Relaxed surfaces of SiO2 (P212121)

Miller indices refer to the conventional cell with roughly a = 5.0 Å, b = 8.2 Å, c = 26.2 Å. A slab's termination, or an adsorbate's site, needn't be the most stable one. Unless it was free, the lattice is the bulk crystal's, which may come from another functional.

A (001) slab (48 O and 24 Si atoms), relaxed in r2SCAN with the first 50 atoms held:
72
Lattice="4.9287 0 0 0 8.3001 0 0 0 40.2024" pbc="T T F"
O 2.038 2.149 11.291
O 2.819 6.312 11.316
O 3.038 4.123 12.744
Si 2.512 2.609 12.762
Si 3.21 5.718 12.759
O 4.744 6.07 13.106
O 3.71 1.639 13.246
O 1.246 2.511 13.758
O 2.279 6.38 13.899
Si 0.047 1.541 14.242
Si 0.745 6.732 14.245
O 0.573 0.027 14.26
O 4.502 2.001 15.713
O 0.355 6.138 15.688
Si 0.751 5.574 17.141
Si 0.05 2.466 17.182
O 0.583 3.978 17.158
O 2.285 5.941 17.476
O 1.251 1.5 17.669
O 3.713 2.374 18.179
O 4.75 6.248 18.275
Si 3.215 6.591 18.624
Si 2.519 1.398 18.664
O 3.048 8.186 18.664
O 2.075 1.823 20.144
O 2.853 5.973 20.058
O 1.88 4.036 21.538
Si 2.41 5.548 21.538
Si 1.714 2.441 21.578
O 0.179 2.098 21.928
O 1.216 6.524 22.023
O 3.678 5.651 22.533
O 2.644 1.791 22.727
Si 4.879 6.617 23.02
O 4.346 8.128 23.044
Si 4.178 1.424 23.061
O 4.574 1.988 24.514
O 0.426 6.151 24.489
O 4.355 4.177 25.942
Si 4.183 2.582 25.958
Si 4.882 5.691 25.96
O 2.649 2.23 26.304
O 3.683 6.661 26.444
O 1.219 5.789 26.956
O 0.185 1.92 27.097
Si 1.719 1.568 27.443
Si 2.417 6.759 27.44
O 1.891 8.273 27.459
O 2.11 2.162 28.886
O 2.891 6.299 28.912
O 4.42 1.584 7.149
O 4.909 4.218 8.022
Si 0.034 2.463 8.265
Si 0.472 5.526 8.657
O 1.596 2.401 8.753
O 1.969 5.953 8.87
O 4.429 6.596 9.27
O 2.58 0.131 9.73
O 4.088 2.388 9.694
Si 2.603 1.776 9.81
Si 2.922 6.901 9.828
Si 2.006 2.751 30.375
Si 2.325 5.926 30.392
O 2.348 4.281 30.472
O 0.841 6.538 30.508
O 0.5 2.446 30.932
O 2.96 1.803 31.332
O 3.332 6.551 31.449
Si 4.457 1.376 31.546
Si 4.895 6.613 31.937
O 0.019 0.068 32.18
O 0.509 5.734 33.053

A (013) slab (96 O and 48 Si atoms), relaxed in r2SCAN with the first 52 atoms held:
144
Lattice="4.9287 0 0 0 36.2876 0 0 0 25.7419" pbc="T T F"
Si 2.417 25.091 10.749
O 3.038 9.076 10.822
Si 3.215 13.061 10.848
O 1.88 33.211 10.755
O 1.882 21.298 10.976
O 2.853 35.617 11.149
O 4.502 5.46 11.316
O 4.574 29.641 11.308
O 2.819 11.617 11.434
O 2.891 23.705 11.423
O 4.54 17.819 11.515
O 3.048 1.862 11.802
O 1.891 26.117 11.862
Si 2.41 34.249 11.855
Si 3.21 10.159 11.992
O 3.047 14.168 11.996
Si 2.414 22.318 12.093
O 1.251 3.694 12.293
O 4.744 10.149 12.486
O 1.249 16.012 12.463
O 3.678 33.595 12.613
Si 0.05 4.711 12.662
O 2.649 28.506 12.712
Si 4.183 28.999 12.73
Si 0.055 17.034 12.84
O 3.68 21.656 12.844
Si 2.519 2.9 12.902
O 1.216 34.566 12.898
Si 1.719 27.223 13.012
O 0.185 27.716 13.03
Si 2.514 15.223 13.08
O 1.214 22.626 13.129
O 3.713 3.922 13.279
O 2.279 9.785 13.256
O 3.715 16.24 13.449
Si 4.879 33.904 13.649
O 0.583 5.766 13.746
Si 0.745 9.775 13.749
O 0.584 18.072 13.94
Si 4.874 21.972 13.887
O 4.355 30.105 13.88
O 2.075 2.115 14.227
O 0.355 8.317 14.308
O 0.426 32.516 14.319
O 2.038 14.474 14.426
O 2.11 26.58 14.434
O 0.389 20.605 14.593
O 4.346 34.924 14.766
Si 0.751 6.873 14.894
O 0.573 10.858 14.92
O 4.345 23.011 14.987
Si 4.882 31.131 14.993
O 3.299 35.096 6.882
O 1.671 23.496 7.002
O 3.336 11.029 7.189
O 1.743 28.437 7.344
O 2.37 4.119 7.372
O 2.022 16.503 7.539
Si 2.073 34.703 7.677
Si 2.715 22.919 7.932
Si 2.098 10.625 7.96
O 0.023 26.386 7.965
Si 0.456 27.944 7.971
Si 1.061 3.795 8.059
O 0.428 2.304 8.166
Si 0.758 16.027 8.222
O 1.849 33.203 8.227
O 0.952 35.764 8.168
O 0.3 14.471 8.286
O 0.939 11.668 8.388
O 4.025 23.733 8.436
O 1.884 9.13 8.545
O 2.608 21.426 8.552
Si 0.896 0.929 8.914
O 0.231 4.893 8.893
O 4.426 28.892 8.856
Si 4.742 25.116 8.956
Si 0.8 13.139 9.089
O 4.735 16.998 9.092
O 3.659 7.065 9.301
O 2.409 1.227 9.39
O 0.765 19.48 9.535
O 0.441 31.377 9.462
Si 1.818 32.184 9.504
O 2.284 13.491 9.617
O 2.918 31.005 9.625
Si 2.452 8.084 9.679
Si 2.127 20.339 9.69
O 1.224 24.752 9.69
O 3.219 19.173 9.804
Si 4.316 30.218 9.806
Si 4.868 6.149 9.886
Si 4.594 18.368 9.978
O 1.214 7.136 10.115
O 3.712 25.728 10.056
O 4.855 0.75 10.204
O 4.745 12.978 10.357
Si 3.307 0.789 10.647
Si 0.842 19.145 15.095
O 2.281 6.956 15.385
O 2.391 19.184 15.537
O 3.678 12.798 15.627
O 1.248 30.494 15.686
Si 2.13 1.566 15.764
O 0.754 0.762 15.938
Si 2.404 13.785 15.856
Si 1.852 26.004 15.936
O 4.748 6.443 16.125
Si 4.916 11.85 16.063
O 0.453 25.217 16.117
O 3.689 31.47 16.052
Si 4.592 35.883 16.052
O 3.229 0.454 16.207
Si 4.282 24.038 16.238
O 2.906 24.845 16.279
O 1.195 12.87 16.441
O 4.873 18.707 16.352
O 2.271 2.937 16.65
Si 3.265 6.795 16.653
O 2.696 15.042 16.849
Si 3.36 19.005 16.827
Si 2.278 31.106 16.786
O 1.962 27.33 16.886
O 4.349 10.804 17.196
O 0.144 34.796 17.19
O 1.56 32.489 17.306
O 3.403 8.266 17.354
Si 3.222 3.907 17.52
O 2.764 5.463 17.456
O 4.313 23.019 17.515
O 2.892 17.63 17.576
O 3.416 20.458 17.574
Si 3.525 16.139 17.683
Si 4.562 9.309 17.782
Si 2.92 28.278 17.771
O 2.487 29.836 17.777
Si 0.251 33.302 17.81
Si 4.538 21.519 18.065
O 4.487 3.431 18.203
O 4.834 15.816 18.37
O 4.207 27.785 18.398
O 0.871 8.906 18.553
O 4.135 32.726 18.74
O 0.834 21.126 18.86

A (012) slab (96 O and 48 Si atoms), relaxed in r2SCAN with the first 62 atoms held:
144
Lattice="4.9287 0 0 0 31.1822 0 0 0 27.8889" pbc="T T F"
O 1.249 13.742 11.201
Si 0.745 7.374 11.256
Si 2.417 22.982 11.278
O 0.179 29.585 11.423
O 0.355 5.836 11.522
Si 4.178 28.267 11.456
Si 1.714 30.064 11.528
O 2.644 28.746 11.589
Si 2.514 12.849 11.654
O 2.891 21.491 11.671
Si 0.751 4.306 11.817
Si 0.055 14.672 11.769
Si 2.414 20 12.059
O 3.715 13.775 12.213
O 2.285 4.218 12.306
O 0.573 8.21 12.614
O 1.891 23.772 12.569
O 3.68 19.205 12.668
O 4.574 27.337 12.707
O 2.038 11.853 12.83
O 1.88 30.947 12.856
O 4.75 3.705 12.991
O 0.584 15.477 13.05
O 1.214 20.102 13.136
O 3.71 9.927 13.439
Si 3.215 3.592 13.468
O 2.853 2.049 13.708
Si 4.874 19.314 13.752
Si 0.047 9.031 13.886
Si 1.719 24.634 13.911
O 2.649 25.951 13.864
Si 2.512 10.853 14.003
O 0.185 25.115 14.024
Si 4.183 26.432 13.978
Si 2.41 0.57 14.137
O 0.389 17.835 14.181
O 1.246 9.957 14.45
Si 0.75 16.292 14.421
O 3.048 4.407 14.839
O 3.678 30.964 14.753
O 2.286 16.179 14.898
O 4.345 20.12 15.033
O 4.502 8.031 15.059
O 1.216 0.679 15.221
O 2.11 23.729 15.182
O 3.038 11.674 15.274
O 4.355 27.294 15.32
O 4.749 15.666 15.582
O 1.251 6.109 15.676
Si 4.879 31.066 15.83
Si 2.519 5.212 16.12
Si 3.215 15.579 16.072
Si 0.05 7.035 16.235
O 0.426 29.575 16.218
O 0.18 22.321 16.3
O 2.819 14.048 16.367
Si 4.178 21.002 16.361
Si 1.714 22.799 16.433
O 2.643 21.481 16.466
Si 3.21 12.51 16.633
Si 4.882 28.085 16.611
O 3.713 6.142 16.688
O 0.207 11.31 5.924
O 1.811 22.325 7.146
Si 0.674 11.365 7.354
O 0.952 5.904 7.479
O 3.781 27.642 7.729
Si 2.477 28.605 7.829
O 2.162 11.541 7.922
O 4.444 15.789 8.043
Si 2.806 21.599 8.032
Si 4.567 5.467 8.094
O 2.583 30.225 8.097
O 4.321 3.858 8.336
O 1.306 27.66 8.432
O 1.287 1.657 8.51
O 2.673 20.072 8.502
O 3.439 6.486 8.633
O 4.088 22.425 8.632
O 4.684 11.153 8.667
Si 4.83 26.825 8.745
O 4.914 25.188 8.776
O 1.303 17.563 8.947
Si 2.421 0.569 8.963
O 3.8 1.395 9.135
Si 0.035 2.57 9.137
O 2.827 9.331 9.103
Si 3.13 10.961 9.074
Si 4.824 16.726 9.25
Si 2.392 18.658 9.375
Si 4.755 23.641 9.498
Si 3.277 7.846 9.581
O 3.821 17.991 9.562
O 4.777 8.051 10.129
O 1.25 23.105 10.116
O 4.331 27.324 10.176
O 2.935 11.826 10.437
O 2.007 31.1 10.354
O 0.525 3.259 10.534
O 4.749 15.82 10.648
O 3.705 23.83 10.729
O 2.285 7.397 10.772
O 1.838 19.25 10.786
O 4.303 0.634 17.103
O 4.749 12.487 17.117
O 2.285 4.064 17.241
O 1.24 27.236 17.16
O 2.989 16.625 17.355
O 0.471 8.058 17.451
O 4.472 19.966 17.535
O 1.867 23.742 17.712
O 2.313 11.833 17.76
O 3.715 27.961 17.773
O 1.356 1.893 18.327
Si 0.813 12.038 18.307
Si 2.29 27.426 18.39
Si 4.856 1.227 18.514
Si 2.36 3.158 18.638
Si 0.665 8.923 18.814
O 0.362 10.553 18.786
Si 2.5 17.314 18.751
O 1.336 18.489 18.754
O 3.768 2.321 18.942
Si 4.885 19.316 18.926
Si 2.365 24.241 19.144
O 2.45 25.878 19.113
O 2.22 8.732 19.222
O 0.975 13.398 19.256
O 1.623 28.641 19.257
O 3.751 18.227 19.379
O 0.209 30.994 19.387
O 3.771 23.406 19.457
O 1.856 16.027 19.553
O 1.98 4.095 19.846
Si 2.103 14.417 19.795
O 0.118 20.842 19.792
Si 0.342 29.467 19.857
O 4.626 8.343 19.967
Si 0.012 22.461 20.06
O 1.316 23.424 20.159
O 3.416 13.98 20.409
Si 3.139 8.52 20.535
O 4.276 28.741 20.743
O 2.671 8.575 21.965

A (010) slab (96 O and 48 Si atoms), relaxed in r2SCAN with the first 70 atoms held:
144
Lattice="4.9287 0 0 0 26.3962 0 0 0 30.2662" pbc="T T F"
O 4.345 8.036 11.098
O 3.047 3.656 11.155
Si 4.178 16.837 12.407
Si 2.519 21.234 12.381
O 1.251 22.229 12.484
Si 0.047 25.656 12.524
O 3.71 0.256 12.622
Si 1.719 12.455 12.551
Si 2.514 3.68 12.667
Si 4.178 8.076 12.692
O 1.249 4.677 12.759
O 2.644 17.172 12.774
O 2.075 19.754 12.806
O 0.185 12.801 12.903
O 2.643 8.426 13.035
O 4.574 15.384 12.971
O 4.502 24.185 12.984
O 2.038 2.211 13.132
O 2.11 11.012 13.145
O 0.179 17.97 13.081
O 2.649 13.595 13.213
O 4.54 6.642 13.31
O 0.18 9.225 13.342
Si 1.714 18.32 13.424
O 3.713 21.719 13.357
Si 0.05 22.716 13.449
O 1.246 26.14 13.494
Si 2.512 0.74 13.592
O 3.715 4.167 13.633
Si 4.183 13.941 13.565
Si 0.055 5.162 13.735
Si 1.714 9.559 13.709
O 1.88 18.36 15.019
O 0.583 22.74 14.961
O 3.038 0.758 15.106
O 0.584 5.162 15.248
O 4.355 13.956 15.16
O 1.882 9.542 15.305
Si 2.41 18.36 16.531
O 3.678 17.365 16.634
Si 0.751 22.757 16.557
Si 3.21 0.743 16.701
Si 4.882 13.938 16.674
Si 0.75 5.122 16.842
Si 2.414 9.518 16.817
O 1.219 12.942 16.772
O 3.68 8.521 16.909
O 2.285 22.423 16.924
O 2.853 19.84 16.956
O 4.744 0.397 17.053
O 0.426 15.409 17.134
O 0.355 24.21 17.121
O 2.286 4.772 17.185
O 4.75 21.624 17.231
O 2.819 2.186 17.295
O 2.891 10.987 17.282
O 2.279 26 17.363
O 4.749 3.974 17.492
O 0.389 6.556 17.46
O 1.216 17.875 17.507
O 3.683 13.454 17.644
Si 4.879 16.878 17.6
Si 3.215 21.274 17.574
Si 2.417 12.458 17.742
Si 0.745 25.653 17.715
O 1.214 9.031 17.783
Si 3.215 3.639 17.859
Si 4.874 8.036 17.885
O 4.346 16.854 19.112
O 3.048 21.234 19.169
O 0.438 5.024 6.957
O 2.003 9.619 7.046
O 0.582 14.967 7.497
Si 0.928 22.231 8.257
O 2.422 21.602 8.387
Si 0.815 5.053 8.473
Si 2.546 9.396 8.523
O 0.188 17.426 8.497
O 3.784 8.344 8.608
O 1.26 12.611 8.573
Si 1.109 16.087 8.592
O 4.882 26.305 8.586
Si 0.284 13.873 8.727
O 2.624 16.638 8.656
O 2.377 4.577 8.768
Si 3.485 0.532 8.972
O 3.112 2.007 9.145
O 3.722 13.382 9.075
O 4.9 21.195 9.057
O 0.82 23.727 9.051
O 3.104 10.794 9.208
O 2.418 25.796 9.151
O 4.917 3.861 9.329
O 0.53 6.402 9.333
Si 3.745 17.582 9.334
O 3.25 19.14 9.296
Si 3.381 20.74 9.389
O 1.337 8.893 9.518
Si 2.576 12.276 9.456
Si 0.905 25.253 9.459
Si 3.365 3.673 9.586
Si 0.049 7.925 9.598
O 0.808 15.023 9.83
O 4.156 17.084 10.812
O 3.043 21.261 10.87
O 2.073 12.459 10.989
O 0.526 25.613 10.969
O 1.939 12.414 19.297
O 0.392 25.657 19.277
O 4.35 8.063 19.397
O 3.237 3.886 19.454
O 1.657 1.825 20.437
Si 4.028 16.871 20.68
Si 2.416 21.123 20.668
O 1.127 22.091 20.748
Si 1.559 12.055 20.807
Si 4.817 25.474 20.81
Si 3.648 4.384 20.932
Si 4.012 7.542 20.877
O 2.476 17.059 20.937
O 1.935 19.6 20.933
O 4.143 5.942 20.97
O 0.046 12.598 21.115
O 4.281 15.205 21.122
O 4.289 23.992 21.059
O 3.671 0.184 21.191
O 2.493 7.997 21.209
O 1.645 10.529 21.215
Si 3.908 13.73 21.294
Si 2.18 0.675 21.539
O 0.088 17.775 21.498
O 4.769 3.44 21.61
Si 1.355 2.889 21.674
O 2.511 13.107 21.68
O 3.609 21.542 21.658
Si 4.847 22.594 21.744
O 1.204 25.809 21.693
O 2.276 4.228 21.769
Si 1.65 18.252 21.793
O 0.042 8.404 21.879
Si 1.537 9.033 22.009
O 1.882 1.769 22.769
O 0.462 22.817 23.22
O 2.026 18.222 23.309
